Relaxed structures: P63/mmc V2AlC(0001) on P-3m1 Ag2BaS2(0001)

7 cells of V2AlC(0001) on 3 of Ag2BaS2(0001), with [5-4-10] along [1-100]; the film is strained by −1.1% and −1.1% in the plane and +0.6% along its normal. The learned potential PET-MAD placed the film on the substrate, for up to three pairs of terminations. DFT then relaxed up to 6 Å on each side of the interface, with the rest of the substrate held and the rest of the film rigid, and the same atoms of each slab alone.

The interface (24 Ag, 14 Al, 12 Ba, 14 C, 24 S and 28 V atoms), relaxed in r2SCAN+rVV10:
116
Lattice="0 7.5389 0 -6.5289 -3.7695 0 0 0 53.76" pbc="T T F"
Ag -6.527 1.256 6.691
Ag -2.175 1.256 6.691
Ag -4.351 5.025 6.691
S -6.527 -1.257 7.163
S -4.351 2.513 7.163
S -2.175 6.282 7.163
Ba -4.35 0 9.092
Ba -6.527 3.77 9.092
Ba -2.174 3.77 9.092
S -6.526 1.255 10.935
S -2.174 1.255 10.935
S -4.35 5.025 10.935
Ag -2.176 -1.256 11.819
Ag -4.353 2.513 11.819
Ag 0 2.513 11.819
Ag -4.353 -2.513 13.599
Ag -2.176 1.256 13.599
Ag 0 5.026 13.599
S -2.176 -1.256 14.467
S -4.353 2.513 14.467
S 0 2.513 14.467
Ba -4.353 0 16.311
Ba 0 0 16.311
Ba -2.176 3.769 16.311
S -4.353 -2.513 18.154
S -2.176 1.256 18.154
S 0 5.026 18.154
Ag -2.176 -1.256 19.022
Ag -4.353 2.513 19.022
Ag 0 2.513 19.022
Ag -4.353 -2.513 20.802
Ag -2.176 1.256 20.802
Ag 0 5.026 20.802
S -2.176 -1.256 21.67
S -4.353 2.513 21.67
S 0 2.513 21.67
Ba -4.353 0 23.514
Ba 0 0 23.514
Ba -2.176 3.769 23.514
S -4.353 -2.513 25.357
S -2.176 1.256 25.357
S 0 5.026 25.357
Ag -2.176 -1.256 26.225
Ag -4.353 2.513 26.225
Ag 0 2.513 26.225
Ag -4.353 -2.513 28.005
Ag -2.176 1.256 28.005
Ag 0 5.026 28.005
S -2.195 -1.225 28.898
S -4.398 2.477 28.893
S -0.01 2.499 28.862
Ba -2.173 3.739 30.571
Ba -4.44 -0.034 30.803
Ba -0.022 0.01 30.78
S -2.246 1.238 32.325
S -0.113 5.059 32.41
Ag -4.315 1.973 33.765
Ag -1.56 3.264 33.835
Ag -1.859 6.437 33.78
S -5.111 -1.67 34.22
V -3.782 -0.549 35.918
V -4.714 4.282 35.927
V -5.658 1.665 36.021
V -2.814 2.18 36.015
V -0.03 2.692 36.022
V -1.851 4.835 36.044
V -0.987 0.005 36.063
C -3.462 5.383 37.04
C -6.239 -2.688 37.102
C -5.324 0.012 37.076
C -2.526 0.55 37.093
C -4.391 2.678 37.107
C -0.668 5.944 37.142
C -1.594 3.236 37.159
V -4.994 -1.61 38.23
V -2.244 -1.066 38.239
V -4.078 1.058 38.227
V -5.929 3.243 38.248
V -3.17 3.783 38.236
V -1.274 1.624 38.257
V -0.341 4.312 38.259
Al -3.768 -0.533 40.411
Al -0.97 0.005 40.411
Al -5.633 1.621 40.411
Al -2.835 2.159 40.411
Al -0.037 2.698 40.411
Al -4.701 4.314 40.411
Al -1.903 4.852 40.411
V -5.015 -1.609 42.568
V -2.217 -1.07 42.568
V -4.082 1.084 42.568
V -1.284 1.622 42.568
V -5.947 3.238 42.568
V -3.149 3.776 42.568
V -0.351 4.315 42.568
C -6.259 -2.685 43.713
C -5.326 0.007 43.713
C -2.528 0.546 43.713
C -4.394 2.7 43.713
C -1.595 3.238 43.713
C -3.461 5.392 43.713
C -0.663 5.931 43.713
V -3.771 -0.533 44.846
V -0.973 0.006 44.846
V -5.636 1.621 44.846
V -2.838 2.16 44.846
V -0.04 2.698 44.846
V -4.704 4.314 44.846
V -1.906 4.852 44.846
Al -5.018 -1.61 47.055
Al -2.22 -1.071 47.055
Al -4.085 1.083 47.055
Al -1.287 1.621 47.055
Al -5.95 3.237 47.055
Al -3.152 3.775 47.055
Al -0.354 4.314 47.055

The strained slab of P63/mmc V2AlC(0001) alone (14 Al, 14 C and 28 V atoms), relaxed in r2SCAN+rVV10:
56
Lattice="0 7.5389 0 -6.5289 -3.7695 0 0 0 25.6" pbc="T T F"
V -3.809 -0.545 7.281
V -1.011 -0.006 7.28
V -5.675 1.61 7.28
V -2.876 2.148 7.28
V -0.078 2.687 7.281
V -4.742 4.303 7.281
V -1.944 4.841 7.28
C -6.295 -2.697 8.342
C -5.362 -0.004 8.341
C -2.564 0.534 8.341
C -4.429 2.688 8.341
C -1.632 3.227 8.341
C -3.497 5.381 8.342
C -0.699 5.919 8.342
V -5.051 -1.618 9.502
V -2.252 -1.079 9.502
V -4.118 1.075 9.501
V -1.32 1.613 9.502
V -5.983 3.228 9.502
V -3.185 3.767 9.502
V -0.387 4.305 9.502
Al -3.807 -0.542 11.674
Al -1.009 -0.004 11.674
Al -5.672 1.612 11.674
Al -2.874 2.15 11.674
Al -0.076 2.688 11.674
Al -4.74 4.304 11.674
Al -1.942 4.843 11.674
V -5.054 -1.618 13.831
V -2.256 -1.08 13.831
V -4.121 1.074 13.831
V -1.323 1.613 13.831
V -5.986 3.228 13.831
V -3.188 3.767 13.831
V -0.39 4.305 13.831
C -6.298 -2.695 14.976
C -5.365 -0.002 14.976
C -2.567 0.536 14.976
C -4.433 2.69 14.976
C -1.634 3.229 14.976
C -3.5 5.383 14.976
C -0.702 5.921 14.976
V -3.81 -0.542 16.109
V -1.012 -0.004 16.109
V -5.675 1.612 16.109
V -2.877 2.15 16.109
V -0.079 2.689 16.109
V -4.743 4.304 16.109
V -1.944 4.843 16.109
Al -5.056 -1.619 18.319
Al -2.258 -1.081 18.319
Al -4.124 1.073 18.319
Al -1.326 1.612 18.319
Al -5.989 3.227 18.319
Al -3.191 3.766 18.319
Al -0.393 4.304 18.319

The interface (24 Ag, 14 Al, 12 Ba, 14 C, 24 S and 28 V atoms), relaxed in r2SCAN+rVV10:
116
Lattice="0 7.5389 0 -6.5289 -3.7695 0 0 0 53.76" pbc="T T F"
Ag -6.527 1.256 6.877
Ag -2.175 1.256 6.877
Ag -4.351 5.025 6.877
S -6.527 -1.257 7.349
S -4.351 2.513 7.349
S -2.175 6.282 7.349
Ba -4.35 0 9.278
Ba -6.527 3.77 9.278
Ba -2.174 3.77 9.278
S -6.526 1.255 11.121
S -2.174 1.255 11.121
S -4.35 5.025 11.121
Ag -2.176 -1.256 12.005
Ag -4.353 2.513 12.005
Ag 0 2.513 12.005
Ag -4.353 -2.513 13.785
Ag -2.176 1.256 13.785
Ag 0 5.026 13.785
S -2.176 -1.256 14.653
S -4.353 2.513 14.653
S 0 2.513 14.653
Ba -4.353 0 16.497
Ba 0 0 16.497
Ba -2.176 3.769 16.497
S -4.353 -2.513 18.34
S -2.176 1.256 18.34
S 0 5.026 18.34
Ag -2.176 -1.256 19.208
Ag -4.353 2.513 19.208
Ag 0 2.513 19.208
Ag -4.353 -2.513 20.988
Ag -2.176 1.256 20.988
Ag 0 5.026 20.988
S -2.176 -1.256 21.856
S -4.353 2.513 21.856
S 0 2.513 21.856
Ba -4.353 0 23.7
Ba 0 0 23.7
Ba -2.176 3.769 23.7
S -4.353 -2.513 25.543
S -2.176 1.256 25.543
S 0 5.026 25.543
Ag -2.176 -1.256 26.411
Ag -4.353 2.513 26.411
Ag 0 2.513 26.411
Ag -4.353 -2.513 28.191
Ag -2.176 1.256 28.191
Ag 0 5.026 28.191
S -2.164 -1.233 29.055
S -4.336 2.489 29.055
S -0.027 2.508 29.055
Ba -4.42 -0.081 30.896
Ba -6.427 3.748 30.898
Ba -2.211 3.864 30.898
S -2.178 1.252 32.35
S -6.528 1.252 32.706
S -4.35 5.023 33.187
Ag -1.915 -0.809 33.842
Ag -4.093 2.057 33.84
Ag -0.531 2.509 33.843
Al -4.355 5.015 35.656
Al -3.419 0.173 35.944
Al -0.63 0.708 35.942
Al -2.489 2.858 35.94
Al -6.227 -0.368 36.015
Al -5.284 2.316 36.014
Al -1.551 5.562 36.015
V -4.651 -0.92 38.03
V -5.598 3.955 38.029
V -2.818 4.468 38.029
V -1.867 -0.357 38.111
V -3.724 1.775 38.11
V -0.95 2.318 38.11
V -0.003 5.015 38.071
C -5.905 -1.983 39.196
C -3.112 -1.452 39.198
C -4.978 0.696 39.205
C -2.179 1.246 39.248
C -4.048 3.404 39.197
C -1.255 3.946 39.205
C -0.302 6.636 39.204
V -6.214 -0.367 40.344
V -5.291 2.328 40.344
V -4.354 5.017 40.332
V -1.556 5.55 40.344
V -3.428 0.161 40.355
V -0.61 0.709 40.355
V -2.493 2.874 40.355
Al -4.665 -0.907 42.503
Al -1.867 -0.368 42.503
Al -3.732 1.786 42.503
Al -0.934 2.324 42.503
Al -5.598 3.94 42.503
Al -2.8 4.478 42.503
Al -0.002 5.017 42.503
V -6.219 -0.37 44.663
V -3.421 0.169 44.663
V -0.623 0.708 44.663
V -5.287 2.323 44.663
V -2.489 2.862 44.663
V -4.354 5.016 44.663
V -1.556 5.554 44.663
C -5.908 -1.984 45.813
C -3.11 -1.445 45.813
C -4.975 0.709 45.813
C -2.177 1.247 45.813
C -4.043 3.401 45.813
C -1.245 3.94 45.813
C -0.312 6.632 45.813
V -4.662 -0.905 46.894
V -1.864 -0.367 46.894
V -6.528 1.249 46.894
V -3.73 1.787 46.894
V -0.931 2.325 46.894
V -5.595 3.941 46.894
V -2.797 4.479 46.894

The strained slab of P63/mmc V2AlC(0001) alone (14 Al, 14 C and 28 V atoms), relaxed in r2SCAN+rVV10:
56
Lattice="0 7.5389 0 -6.5289 -3.7695 0 0 0 25.6" pbc="T T F"
Al -6.22 -0.373 7.341
Al -3.422 0.165 7.341
Al -0.624 0.704 7.341
Al -5.288 2.319 7.341
Al -2.49 2.858 7.341
Al -4.355 5.012 7.341
Al -1.557 5.55 7.341
V -4.669 -0.913 9.495
V -1.871 -0.375 9.495
V -3.736 1.779 9.495
V -0.938 2.318 9.495
V -5.601 3.933 9.495
V -2.803 4.472 9.495
V -0.005 5.01 9.495
C -5.911 -1.989 10.633
C -3.113 -1.451 10.633
C -4.978 0.703 10.633
C -2.18 1.242 10.633
C -4.045 3.395 10.633
C -1.247 3.934 10.633
C -0.315 6.627 10.633
V -6.22 -0.373 11.772
V -3.422 0.166 11.772
V -0.624 0.704 11.772
V -5.287 2.32 11.772
V -2.489 2.858 11.772
V -4.355 5.012 11.772
V -1.557 5.551 11.772
Al -4.667 -0.912 13.925
Al -1.869 -0.373 13.925
Al -3.734 1.781 13.925
Al -0.936 2.319 13.925
Al -5.599 3.935 13.925
Al -2.801 4.473 13.925
Al -0.003 5.012 13.925
V -6.221 -0.375 16.085
V -3.423 0.164 16.085
V -0.625 0.703 16.085
V -5.288 2.318 16.085
V -2.49 2.857 16.085
V -4.355 5.011 16.085
V -1.557 5.549 16.085
C -5.91 -1.989 17.235
C -3.111 -1.45 17.235
C -4.977 0.704 17.235
C -2.179 1.242 17.235
C -4.044 3.396 17.235
C -1.246 3.935 17.235
C -0.313 6.627 17.235
V -4.664 -0.91 18.317
V -1.866 -0.372 18.317
V -3.731 1.782 18.317
V -0.933 2.321 18.317
V -5.596 3.936 18.317
V -2.798 4.474 18.317
V 0 5.013 18.317
